Relaxed structures from a DFT study of Co on Mo's site beside a vacancy of S in free-standing monolayer 2H-MoS2

They can include metastable forms and reference structures, such as a clean host or a free molecule. Learned potentials proposed many of the starting structures, and made any amorphous part.

A slab (CoMo35S71, charge -2, net moment 1 μB), relaxed in r2SCAN+rVV10:
107
Lattice="19.0338 0 0 -9.5169 16.4837 0 0 0 19" pbc="T T F"
S 3.231 1.825 7.906
S 6.369 1.827 7.945
S 9.516 1.827 7.944
S 12.664 1.828 7.945
S 15.802 1.825 7.906
S -1.605 4.564 7.93
S 1.604 4.563 7.93
S 7.935 4.584 7.945
S 11.098 4.584 7.945
S -3.172 7.34 7.935
S 3.171 7.34 7.935
S 6.345 7.337 7.945
S 9.516 7.337 7.947
S 12.687 7.337 7.945
S -4.747 10.072 7.942
S -1.579 10.063 7.942
S 1.579 10.063 7.942
S 4.747 10.072 7.942
S 7.927 10.085 7.946
S 11.106 10.085 7.946
S -6.313 12.808 7.928
S -3.158 12.81 7.944
S 0 12.809 7.942
S 3.157 12.81 7.944
S 6.312 12.808 7.928
S -4.726 15.556 7.934
S -1.575 15.557 7.94
S 1.574 15.557 7.94
S 4.725 15.556 7.934
S 4.767 4.598 7.954
S 14.266 4.598 7.954
S 0 7.295 7.957
S 9.516 12.833 7.958
S -7.925 15.585 8.002
S 7.924 15.585 8.002
Mo 3.273 0.047 9.499
Mo 15.76 0.047 9.499
S 0 1.418 9.498
Mo 7.942 2.748 9.5
Mo 11.091 2.748 9.5
Mo 1.773 2.783 9.5
Mo 4.795 2.752 9.5
Mo 14.238 2.752 9.5
Mo 17.259 2.783 9.5
Mo 0 5.448 9.5
Mo -3.176 5.532 9.5
Mo 3.176 5.532 9.5
Mo 6.354 5.507 9.5
Mo 9.516 5.502 9.5
Mo 12.679 5.507 9.5
Mo -4.752 8.248 9.499
Mo -1.589 8.237 9.5
Mo 1.588 8.237 9.5
Mo 4.752 8.248 9.499
Mo 7.929 8.254 9.499
Mo 11.104 8.254 9.499
Mo -6.327 10.988 9.499
Mo -3.16 10.981 9.499
Mo 0 10.98 9.499
Mo 3.159 10.981 9.499
Mo 6.326 10.988 9.499
Mo 9.516 10.996 9.499
Mo -7.859 13.712 9.498
Mo -4.74 13.724 9.499
Mo -1.576 13.728 9.499
Mo 1.575 13.728 9.499
Mo 4.739 13.724 9.499
Mo 7.859 13.712 9.498
Co 9.516 15.811 9.498
Mo -3.148 16.469 9.499
Mo 0 16.474 9.5
Mo 3.147 16.469 9.499
S 4.767 4.598 11.046
S 14.266 4.598 11.046
S 0 7.295 11.042
S 9.516 12.833 11.039
S -7.926 15.585 10.994
S 7.926 15.585 10.995
S 3.231 1.824 11.094
S 6.37 1.827 11.055
S 9.516 1.827 11.056
S 12.663 1.827 11.055
S 15.801 1.824 11.094
S -1.605 4.564 11.07
S 1.604 4.564 11.07
S 7.935 4.584 11.054
S 11.098 4.584 11.054
S -3.172 7.34 11.064
S 3.171 7.34 11.064
S 6.346 7.337 11.054
S 9.516 7.337 11.052
S 12.687 7.337 11.054
S -4.748 10.072 11.056
S -1.58 10.063 11.057
S 1.579 10.063 11.057
S 4.747 10.072 11.056
S 7.927 10.085 11.052
S 11.106 10.085 11.052
S -6.313 12.808 11.069
S -3.158 12.81 11.055
S 0 12.809 11.057
S 3.157 12.81 11.055
S 6.312 12.808 11.069
S -4.726 15.556 11.064
S -1.575 15.556 11.059
S 1.574 15.556 11.059
S 4.726 15.556 11.064

A slab (CoMo35S71, charge -2, net moment 1 μB), relaxed in r2SCAN+rVV10:
107
Lattice="19.0338 0 0 -9.5169 16.4837 0 0 0 19" pbc="T T F"
S 3.197 1.864 7.929
S 15.845 1.858 7.932
S -6.309 12.793 7.943
S 6.306 12.791 7.941
S 9.516 12.811 7.945
S -7.882 15.532 7.894
S 7.874 15.528 7.889
S -4.717 15.558 7.929
S 4.713 15.555 7.926
S 6.356 1.842 7.979
S 9.518 1.838 7.99
S 12.683 1.843 7.979
S -1.59 4.545 7.974
S 1.589 4.564 7.957
S 4.761 4.6 7.992
S 7.933 4.587 8.001
S 11.104 4.587 8.002
S 14.276 4.598 7.997
S -3.166 7.316 7.997
S -0.002 7.315 7.991
S 3.167 7.324 7.99
S 6.343 7.331 8
S 9.518 7.331 8.004
S 12.692 7.329 8.003
S -4.747 10.059 7.991
S -1.583 10.061 7.989
S 1.579 10.063 7.986
S 4.746 10.062 7.987
S 7.925 10.071 7.986
S 11.109 10.071 7.987
S -3.156 12.806 7.975
S -0.002 12.809 7.979
S 3.152 12.806 7.972
S -1.574 15.563 7.973
S 1.572 15.563 7.972
S 0.011 1.507 8.334
Co 9.509 15.938 9.295
Mo 3.242 0.048 9.459
Mo 15.788 0.042 9.455
Mo 7.932 2.748 9.546
Mo 11.105 2.748 9.546
Mo 17.44 2.739 9.491
Mo 1.615 2.767 9.489
Mo 4.76 2.76 9.524
Mo 14.278 2.758 9.527
Mo 0.004 5.466 9.532
Mo 3.159 5.497 9.545
Mo -1.584 8.234 9.548
Mo 1.583 8.236 9.545
Mo -6.332 10.992 9.535
Mo -3.164 10.983 9.541
Mo -0.001 10.983 9.542
Mo 3.162 10.984 9.539
Mo 6.33 10.992 9.532
Mo 9.516 11.001 9.524
Mo -7.883 13.735 9.469
Mo -4.749 13.734 9.51
Mo -1.58 13.733 9.532
Mo 1.579 13.733 9.531
Mo 4.746 13.733 9.508
Mo 7.879 13.733 9.467
Mo -3.164 16.474 9.519
Mo 0 16.48 9.536
Mo 3.164 16.474 9.517
Mo -3.156 5.488 9.554
Mo 6.344 5.502 9.553
Mo 9.518 5.499 9.558
Mo 12.692 5.5 9.557
Mo -4.748 8.238 9.555
Mo 4.749 8.241 9.55
Mo 7.928 8.251 9.552
Mo 11.106 8.251 9.554
S -8.01 15.681 10.888
S 7.999 15.673 10.892
S 9.515 12.875 11.032
S 3.13 1.824 11.059
S 6.335 1.823 11.083
S 9.518 1.826 11.097
S 12.7 1.821 11.084
S 15.907 1.825 11.056
S -1.545 4.519 11.095
S 1.557 4.533 11.096
S 4.749 4.577 11.095
S 7.928 4.577 11.107
S 11.106 4.576 11.108
S 14.285 4.573 11.1
S -3.159 7.314 11.11
S 0.001 7.301 11.091
S 3.161 7.319 11.105
S 6.34 7.334 11.107
S 9.516 7.337 11.109
S 12.692 7.333 11.111
S -4.753 10.08 11.1
S -1.583 10.069 11.101
S 1.582 10.069 11.098
S 4.751 10.08 11.097
S 7.931 10.1 11.09
S 11.101 10.1 11.091
S -6.345 12.848 11.071
S -3.174 12.827 11.082
S 0 12.819 11.092
S 3.172 12.825 11.08
S 6.342 12.846 11.069
S -4.77 15.574 11.058
S -1.59 15.565 11.086
S 1.589 15.565 11.085
S 4.767 15.572 11.057

A slab (CoMo35S71, charge -2, net moment 3 μB), relaxed in r2SCAN+rVV10:
107
Lattice="19.0338 0 0 -9.5169 16.4837 0 0 0 19" pbc="T T F"
S 3.205 1.832 7.918
S 6.363 1.832 7.945
S 9.529 1.828 7.943
S 12.706 1.823 7.946
S 1.602 4.594 7.926
S 7.941 4.578 7.945
S 11.116 4.573 7.946
S -1.588 4.66 7.894
S 3.172 7.348 7.935
S 6.348 7.328 7.944
S 9.524 7.323 7.946
S 12.696 7.326 7.944
S -3.177 7.368 7.935
S -4.757 10.085 7.94
S -1.588 10.085 7.939
S 1.573 10.078 7.939
S 4.741 10.063 7.94
S 7.926 10.066 7.946
S 11.107 10.071 7.946
S -6.334 12.816 7.933
S -3.172 12.825 7.943
S -0.011 12.821 7.94
S 3.143 12.802 7.94
S 6.301 12.779 7.932
S 4.704 15.521 7.919
S -4.747 15.565 7.935
S -1.585 15.566 7.939
S 1.572 15.56 7.942
S 15.915 1.79 7.956
S 4.765 4.598 7.953
S 14.293 4.579 7.954
S 0.004 7.34 7.951
S 9.515 12.803 7.952
S 7.903 15.525 7.994
S -7.957 15.592 8.006
Mo 3.243 0.041 9.5
S -0.008 1.444 9.503
Mo 7.946 2.746 9.498
Mo 11.117 2.739 9.498
Mo 14.291 2.733 9.499
Mo 1.74 2.821 9.501
Mo 4.784 2.756 9.499
Mo -1.675 2.95 9.501
Mo 0.007 5.506 9.5
Mo 3.176 5.542 9.5
Mo 6.357 5.501 9.499
Mo 9.527 5.491 9.499
Mo 12.7 5.494 9.499
Mo -3.173 5.56 9.5
Mo 4.753 8.244 9.499
Mo 7.933 8.238 9.499
Mo 11.11 8.239 9.499
Mo -4.758 8.261 9.499
Mo -1.59 8.264 9.499
Mo 1.59 8.259 9.499
Mo -6.335 10.991 9.499
Mo -3.171 10.996 9.499
Mo -0.008 10.995 9.499
Mo 3.153 10.98 9.499
Mo 6.32 10.966 9.499
Mo 9.516 10.975 9.5
Mo -7.893 13.709 9.5
Mo -4.757 13.735 9.499
Mo -1.587 13.739 9.499
Mo 1.568 13.728 9.499
Mo 4.72 13.704 9.5
Mo 7.865 13.663 9.5
Co 9.472 15.82 9.502
Mo 6.244 16.397 9.501
Mo -3.162 16.476 9.499
Mo -0.004 16.478 9.498
Mo 3.156 16.465 9.499
S 15.913 1.79 11.044
S 4.765 4.598 11.045
S 14.292 4.579 11.044
S 0.004 7.34 11.048
S 9.515 12.802 11.049
S 7.902 15.524 11.009
S -7.955 15.592 10.996
S 3.206 1.832 11.082
S 6.363 1.832 11.053
S 9.529 1.828 11.053
S 12.705 1.823 11.051
S 1.602 4.595 11.075
S 7.941 4.578 11.053
S 11.116 4.573 11.051
S -1.588 4.661 11.106
S 3.172 7.349 11.064
S 6.348 7.328 11.054
S 9.524 7.323 11.052
S 12.696 7.326 11.053
S -3.177 7.368 11.064
S -4.756 10.085 11.058
S -1.588 10.085 11.059
S 1.572 10.078 11.059
S 4.741 10.063 11.058
S 7.925 10.066 11.052
S 11.108 10.07 11.052
S -6.333 12.816 11.066
S -3.172 12.825 11.054
S -0.011 12.821 11.058
S 3.143 12.802 11.058
S 6.301 12.778 11.068
S 4.702 15.521 11.081
S -4.745 15.565 11.063
S -1.585 15.566 11.058
S 1.571 15.56 11.056

A slab (CoMo35S71, charge -2, net moment 3 μB), relaxed in r2SCAN+rVV10:
107
Lattice="19.0338 0 0 -9.5169 16.4837 0 0 0 19" pbc="T T F"
S 15.834 1.831 7.93
S 3.246 1.859 7.918
S -1.581 4.617 7.937
S 1.593 4.613 7.935
S 6.292 12.771 7.945
S 7.856 15.488 7.886
S -7.948 15.565 7.944
S -4.727 15.561 7.943
S 6.375 1.835 7.986
S 9.525 1.831 8
S 12.68 1.83 7.987
S 4.771 4.599 7.995
S 7.941 4.581 8.005
S 11.108 4.578 8.007
S 14.279 4.585 8
S -3.174 7.342 7.989
S -0.001 7.329 7.994
S 3.171 7.343 7.982
S 6.347 7.327 8
S 9.522 7.324 8.006
S 12.693 7.326 8.004
S -4.756 10.075 7.995
S -1.588 10.075 7.992
S 1.574 10.073 7.989
S 4.741 10.06 7.988
S 7.925 10.062 7.988
S 11.109 10.069 7.993
S -6.33 12.811 7.958
S -3.165 12.816 7.984
S -0.007 12.816 7.988
S 3.144 12.804 7.978
S 9.516 12.801 7.957
S 4.721 15.547 7.958
S -1.574 15.564 7.984
S 1.576 15.562 7.986
S 0.02 1.565 8.48
Co 9.408 15.981 9.335
Mo 3.232 0.056 9.472
Mo 4.784 2.749 9.533
Mo 14.274 2.731 9.535
Mo 1.726 2.796 9.471
Mo 17.355 2.815 9.483
Mo -3.161 5.514 9.539
Mo 0.005 5.483 9.531
Mo 3.167 5.523 9.533
Mo -1.588 8.249 9.548
Mo 1.587 8.248 9.545
Mo -6.341 11.002 9.543
Mo -3.17 10.992 9.547
Mo -0.005 10.99 9.548
Mo 3.158 10.984 9.544
Mo 6.326 10.977 9.537
Mo 9.513 10.99 9.531
Mo -7.909 13.74 9.49
Mo -4.761 13.74 9.522
Mo -1.585 13.737 9.543
Mo 1.577 13.731 9.542
Mo 4.738 13.714 9.519
Mo 7.869 13.694 9.478
Mo -3.162 16.474 9.531
Mo 0.002 16.477 9.549
Mo 3.165 16.475 9.535
Mo 6.313 16.476 9.482
Mo 7.943 2.745 9.555
Mo 11.11 2.741 9.556
Mo 6.352 5.5 9.554
Mo 9.524 5.494 9.562
Mo 12.695 5.494 9.557
Mo -4.755 8.249 9.555
Mo 4.751 8.242 9.55
Mo 7.931 8.244 9.554
Mo 11.108 8.245 9.556
S 7.973 15.594 10.948
S -8.058 15.716 10.895
S 9.509 12.853 11.046
S 3.165 1.812 11.089
S 6.351 1.821 11.097
S 9.524 1.823 11.11
S 12.703 1.817 11.102
S 15.909 1.786 11.078
S 1.589 4.548 11.083
S -1.569 4.557 11.096
S 4.751 4.583 11.088
S 7.933 4.576 11.112
S 11.113 4.574 11.114
S 14.295 4.567 11.092
S -3.166 7.33 11.107
S 0.002 7.314 11.09
S 3.164 7.33 11.106
S 6.342 7.33 11.108
S 9.52 7.332 11.111
S 12.696 7.329 11.111
S -4.761 10.088 11.104
S -1.588 10.076 11.106
S 1.578 10.073 11.105
S 4.747 10.073 11.102
S 7.928 10.086 11.095
S 11.101 10.092 11.097
S -3.182 12.831 11.091
S -0.006 12.821 11.102
S 3.164 12.817 11.093
S 6.328 12.817 11.08
S -6.359 12.858 11.084
S -4.778 15.577 11.068
S -1.591 15.565 11.1
S 1.59 15.561 11.1
S 4.769 15.554 11.064

A slab (CoMo35S71, charge -2, net moment 1 μB), relaxed in HSE06:
107
Lattice="18.902 0 0 -9.451 16.3696 0 0 0 19" pbc="T T F"
S 3.216 1.812 7.915
S 15.686 1.812 7.915
S -1.599 4.539 7.936
S 1.599 4.538 7.936
S -3.151 7.291 7.943
S 3.151 7.291 7.943
S -6.266 12.716 7.937
S 6.266 12.716 7.937
S -4.69 15.448 7.944
S -1.562 15.447 7.948
S 1.562 15.447 7.948
S 4.689 15.448 7.944
S 6.329 1.814 7.952
S 9.451 1.814 7.951
S 12.573 1.814 7.952
S 4.736 4.567 7.963
S 7.881 4.552 7.953
S 11.021 4.552 7.953
S 14.166 4.567 7.963
S 0 7.242 7.967
S 6.303 7.286 7.953
S 9.451 7.286 7.955
S 12.599 7.286 7.953
S -4.714 10.002 7.951
S -1.568 9.992 7.95
S 1.568 9.992 7.95
S 4.714 10.002 7.951
S 7.872 10.014 7.955
S 11.03 10.014 7.955
S -3.135 12.72 7.952
S 0 12.719 7.95
S 3.135 12.72 7.952
S 9.451 12.743 7.969
S -7.863 15.472 8.008
S 7.862 15.472 8.008
Mo 3.252 0.045 9.5
Mo 15.65 0.045 9.5
S 0 1.412 9.498
Mo 4.767 2.733 9.5
Mo 7.889 2.729 9.5
Mo 11.013 2.729 9.5
Mo 14.135 2.733 9.5
Mo 1.765 2.768 9.5
Mo 17.137 2.769 9.5
Mo 0 5.408 9.5
Mo -3.156 5.497 9.5
Mo 3.156 5.496 9.5
Mo 6.313 5.47 9.5
Mo 9.451 5.464 9.5
Mo 12.589 5.47 9.5
Mo -4.72 8.191 9.5
Mo -1.578 8.179 9.5
Mo 1.578 8.179 9.5
Mo 4.72 8.191 9.5
Mo 7.874 8.196 9.5
Mo 11.027 8.196 9.5
Mo -6.281 10.91 9.5
Mo -3.137 10.904 9.5
Mo 0 10.902 9.5
Mo 3.137 10.904 9.5
Mo 6.281 10.91 9.5
Mo 9.451 10.918 9.5
Mo -7.803 13.61 9.5
Mo -4.705 13.626 9.5
Mo -1.565 13.632 9.5
Mo 1.564 13.632 9.5
Mo 4.705 13.626 9.5
Mo 7.803 13.61 9.5
Co 9.451 15.697 9.499
Mo -3.122 16.355 9.5
Mo 0 16.359 9.5
Mo 3.121 16.355 9.5
S 6.329 1.814 11.047
S 9.451 1.814 11.048
S 12.573 1.814 11.047
S 4.737 4.567 11.037
S 7.881 4.552 11.046
S 11.021 4.552 11.046
S 14.165 4.567 11.037
S 0 7.242 11.033
S 6.303 7.286 11.047
S 9.451 7.286 11.044
S 12.599 7.286 11.047
S -4.714 10.002 11.049
S -1.568 9.992 11.05
S 1.568 9.992 11.05
S 4.714 10.002 11.049
S 7.872 10.014 11.045
S 11.03 10.014 11.045
S -3.135 12.72 11.048
S 0 12.719 11.049
S 3.134 12.72 11.048
S 9.451 12.743 11.031
S -7.863 15.473 10.992
S 7.863 15.473 10.992
S 3.217 1.812 11.085
S 15.685 1.812 11.085
S -1.599 4.539 11.064
S 1.599 4.538 11.064
S -3.151 7.291 11.057
S 3.151 7.291 11.057
S -6.266 12.716 11.063
S 6.266 12.716 11.063
S -4.69 15.448 11.056
S -1.562 15.448 11.052
S 1.562 15.447 11.052
S 4.689 15.448 11.056

A slab (CoMo35S71, charge -2, net moment 3 μB), relaxed in HSE06:
107
Lattice="18.902 0 0 -9.451 16.3696 0 0 0 19" pbc="T T F"
S 3.2 1.824 7.923
S -1.579 4.645 7.896
S 1.6 4.561 7.937
S -3.156 7.321 7.943
S 3.153 7.296 7.943
S -4.722 10.016 7.949
S -1.577 10.015 7.948
S 1.561 10.005 7.947
S 4.708 9.99 7.949
S -6.285 12.726 7.94
S -0.012 12.729 7.949
S 3.117 12.707 7.948
S 6.252 12.683 7.939
S 4.655 15.403 7.921
S -4.709 15.46 7.945
S -1.572 15.457 7.948
S 6.327 1.82 7.954
S 9.466 1.815 7.953
S 12.618 1.808 7.956
S 15.802 1.771 7.968
S 7.892 4.547 7.954
S 11.042 4.541 7.955
S 14.195 4.547 7.964
S 4.74 4.569 7.962
S 0.007 7.289 7.961
S 6.308 7.278 7.953
S 9.461 7.272 7.955
S 12.609 7.275 7.954
S 7.873 9.995 7.955
S 11.033 10.001 7.955
S -3.149 12.736 7.952
S 9.452 12.716 7.962
S 1.556 15.449 7.951
S 7.836 15.407 7.998
S -7.892 15.484 8.009
Mo 3.226 0.051 9.499
S -0.009 1.437 9.497
Mo 4.761 2.739 9.5
Mo 7.897 2.728 9.5
Mo 11.041 2.719 9.5
Mo 14.19 2.712 9.5
Mo 1.738 2.789 9.499
Mo -1.669 2.949 9.5
Mo -3.151 5.528 9.5
Mo 0.012 5.468 9.5
Mo 3.16 5.503 9.5
Mo 6.32 5.464 9.5
Mo 9.465 5.453 9.5
Mo 12.613 5.456 9.5
Mo -4.725 8.206 9.5
Mo -1.578 8.208 9.5
Mo 1.582 8.2 9.5
Mo 4.723 8.184 9.5
Mo 7.882 8.181 9.5
Mo 11.036 8.182 9.5
Mo -6.289 10.916 9.5
Mo -3.148 10.92 9.5
Mo -0.008 10.916 9.5
Mo 3.13 10.899 9.5
Mo 6.275 10.886 9.5
Mo 9.453 10.898 9.5
Mo -7.831 13.612 9.499
Mo -4.722 13.639 9.5
Mo -1.576 13.643 9.5
Mo 1.555 13.629 9.5
Mo 4.68 13.601 9.5
Mo 7.806 13.561 9.499
Co 9.408 15.703 9.499
Mo 3.127 16.347 9.5
Mo 6.181 16.267 9.499
Mo -3.134 16.363 9.5
Mo -0.004 16.363 9.5
S 6.327 1.82 11.046
S 9.466 1.815 11.047
S 12.618 1.808 11.045
S 15.802 1.77 11.031
S 7.892 4.547 11.047
S 11.042 4.541 11.045
S 14.195 4.547 11.036
S 4.74 4.569 11.037
S 0.007 7.289 11.039
S 6.308 7.278 11.047
S 9.461 7.273 11.045
S 12.609 7.276 11.047
S 7.873 9.996 11.044
S 11.033 10.001 11.045
S -3.15 12.736 11.048
S 9.452 12.716 11.037
S 1.556 15.449 11.049
S 7.836 15.408 11
S -7.893 15.484 10.989
S 3.2 1.824 11.076
S -1.579 4.645 11.104
S 1.6 4.56 11.062
S -3.155 7.322 11.057
S 3.153 7.296 11.057
S -4.723 10.016 11.051
S -1.577 10.015 11.052
S 1.561 10.005 11.052
S 4.708 9.99 11.051
S -6.285 12.727 11.059
S -0.012 12.729 11.051
S 3.117 12.707 11.052
S 6.253 12.684 11.06
S 4.656 15.403 11.078
S -4.709 15.46 11.054
S -1.573 15.457 11.052

A slab (CoMo35S71, charge -2, net moment 3 μB), relaxed in HSE06:
107
Lattice="18.902 0 0 -9.451 16.3696 0 0 0 19" pbc="T T F"
S 3.234 1.849 7.93
S 15.721 1.814 7.942
S -1.568 4.585 7.95
S 1.582 4.582 7.947
S 7.783 15.382 7.893
S -7.885 15.464 7.948
S 6.337 1.821 7.998
S 9.46 1.817 8.01
S 12.589 1.816 7.996
S 7.887 4.55 8.015
S 11.031 4.548 8.016
S 4.74 4.568 8.007
S 14.179 4.553 8.01
S -3.151 7.29 8.003
S 0 7.275 8.011
S 3.15 7.292 7.995
S 6.304 7.278 8.011
S 9.456 7.275 8.016
S 12.605 7.277 8.014
S -4.723 10.005 8.007
S -1.576 10.002 8.006
S 1.564 10 8.003
S 4.708 9.99 8.001
S 7.87 9.995 7.999
S 11.032 10.001 8.003
S -6.285 12.724 7.97
S -3.142 12.725 7.997
S -0.006 12.723 8.001
S 3.121 12.712 7.99
S 6.248 12.681 7.958
S 9.452 12.717 7.967
S 4.678 15.435 7.968
S -4.687 15.452 7.954
S -1.56 15.453 7.995
S 1.562 15.451 7.997
S 0.023 1.551 8.426
Co 9.35 15.88 9.32
Mo 3.218 0.055 9.477
Mo 4.759 2.73 9.537
Mo 14.171 2.713 9.536
Mo 1.723 2.769 9.478
Mo 17.238 2.788 9.486
Mo 0.006 5.443 9.539
Mo -3.141 5.473 9.542
Mo 3.147 5.484 9.535
Mo -6.298 10.926 9.545
Mo 3.137 10.906 9.549
Mo 6.283 10.901 9.54
Mo 9.448 10.917 9.533
Mo -7.855 13.65 9.492
Mo -4.726 13.643 9.525
Mo -1.573 13.639 9.547
Mo 1.565 13.633 9.547
Mo 4.702 13.618 9.523
Mo 7.817 13.603 9.48
Mo -3.133 16.359 9.535
Mo 3.137 16.359 9.537
Mo 6.257 16.355 9.485
Mo 7.892 2.726 9.557
Mo 11.032 2.723 9.558
Mo 6.311 5.464 9.557
Mo 9.458 5.457 9.563
Mo 12.606 5.457 9.559
Mo -4.723 8.191 9.558
Mo -1.577 8.189 9.555
Mo 1.577 8.189 9.552
Mo 4.72 8.185 9.554
Mo 7.877 8.189 9.556
Mo 11.031 8.19 9.558
Mo -3.148 10.914 9.552
Mo -0.005 10.911 9.554
Mo 0.002 16.362 9.552
S 7.903 15.491 10.942
S -8.001 15.613 10.889
S 9.444 12.769 11.04
S 3.159 1.797 11.086
S 6.313 1.807 11.092
S 9.46 1.811 11.104
S 12.612 1.805 11.095
S 15.787 1.772 11.07
S -1.559 4.523 11.093
S 1.585 4.515 11.081
S 7.88 4.546 11.106
S 11.036 4.543 11.107
S 14.194 4.535 11.086
S 4.722 4.553 11.083
S -3.146 7.277 11.103
S 0.003 7.261 11.089
S 3.145 7.277 11.102
S 6.301 7.28 11.103
S 9.455 7.283 11.105
S 12.606 7.278 11.106
S -4.729 10.018 11.1
S -1.578 10.005 11.104
S 1.568 10.001 11.103
S 4.716 10.002 11.098
S 7.875 10.018 11.09
S 11.023 10.024 11.091
S -3.16 12.741 11.087
S -0.006 12.73 11.099
S 3.142 12.726 11.091
S 6.285 12.729 11.075
S -6.316 12.771 11.076
S 4.725 15.443 11.061
S -4.739 15.468 11.065
S -1.577 15.455 11.096
S 1.576 15.451 11.096

A slab (CoMo35S71, charge +1), relaxed in HSE06:
107
Lattice="18.902 0 0 -9.451 16.3696 0 0 0 19" pbc="T T F"
S 3.139 1.835 7.934
S 15.76 1.834 7.934
S -1.596 4.549 7.928
S 1.593 4.548 7.929
S 9.45 12.698 7.943
S -7.883 15.429 7.9
S 7.881 15.429 7.901
S -4.718 15.454 7.944
S 4.715 15.454 7.944
S 6.298 1.832 7.971
S 9.45 1.827 7.988
S 12.601 1.832 7.971
S 4.73 4.55 7.989
S 7.875 4.551 7.999
S 11.024 4.551 7.999
S 14.169 4.55 7.988
S -3.158 7.269 7.987
S -0.001 7.279 7.97
S 3.156 7.269 7.987
S 6.302 7.27 7.999
S 9.45 7.269 8.003
S 12.597 7.271 7.999
S -4.729 9.992 7.988
S -1.579 10.001 7.98
S 1.576 10.001 7.98
S 4.726 9.992 7.988
S 7.874 9.987 7.988
S 11.026 9.987 7.988
S -6.293 12.709 7.955
S -3.149 12.725 7.971
S -0.001 12.731 7.977
S 3.146 12.725 7.971
S 6.291 12.709 7.956
S -1.575 15.464 7.973
S 1.572 15.464 7.973
S -0.001 1.647 8.132
Co 9.45 16.075 9.302
Mo -1.537 2.782 9.443
Mo 1.535 2.781 9.443
Mo 3.13 0.003 9.456
Mo 6.288 0.008 9.51
Mo 9.45 0.003 9.526
Mo 12.612 0.008 9.509
Mo 15.769 0.003 9.456
Mo 4.71 2.725 9.517
Mo 7.868 2.726 9.537
Mo 11.032 2.726 9.537
Mo 14.189 2.725 9.516
Mo -3.139 5.442 9.533
Mo -0.001 5.428 9.495
Mo 3.136 5.442 9.533
Mo 6.295 5.454 9.547
Mo 12.604 5.454 9.547
Mo -1.578 8.178 9.525
Mo 1.576 8.178 9.526
Mo 4.724 8.177 9.542
Mo 7.874 8.181 9.548
Mo 11.025 8.181 9.548
Mo 14.176 8.177 9.542
Mo -3.153 10.912 9.528
Mo -0.001 10.911 9.526
Mo 3.151 10.912 9.528
Mo 6.304 10.912 9.53
Mo 9.45 10.911 9.526
Mo 12.596 10.912 9.529
Mo -4.735 13.642 9.506
Mo -1.58 13.644 9.521
Mo 1.578 13.644 9.521
Mo 4.732 13.642 9.506
Mo 7.878 13.645 9.474
Mo 11.022 13.645 9.474
Mo 9.45 5.452 9.552
S -7.975 15.564 10.915
S 7.973 15.564 10.915
S 3.047 1.832 11.021
S 15.853 1.832 11.02
S 9.45 12.761 11.044
S -4.763 15.474 11.034
S 4.76 15.474 11.034
S 6.277 1.811 11.073
S 9.45 1.814 11.082
S 12.622 1.811 11.073
S -1.524 4.507 11.068
S 1.521 4.507 11.068
S 4.71 4.53 11.081
S 7.869 4.539 11.095
S 11.03 4.539 11.095
S 14.189 4.53 11.08
S -0.001 7.249 11.056
S -3.141 7.262 11.083
S 3.138 7.262 11.083
S 6.295 7.273 11.097
S 9.45 7.273 11.1
S 12.604 7.273 11.097
S -4.728 10.008 11.081
S -1.576 10 11.074
S 1.573 10 11.074
S 4.725 10.008 11.082
S 7.877 10.012 11.085
S 11.023 10.012 11.085
S -3.161 12.741 11.066
S -0.001 12.736 11.069
S 3.159 12.741 11.066
S -6.32 12.757 11.055
S 6.318 12.757 11.055
S -1.589 15.465 11.065
S 1.586 15.465 11.065
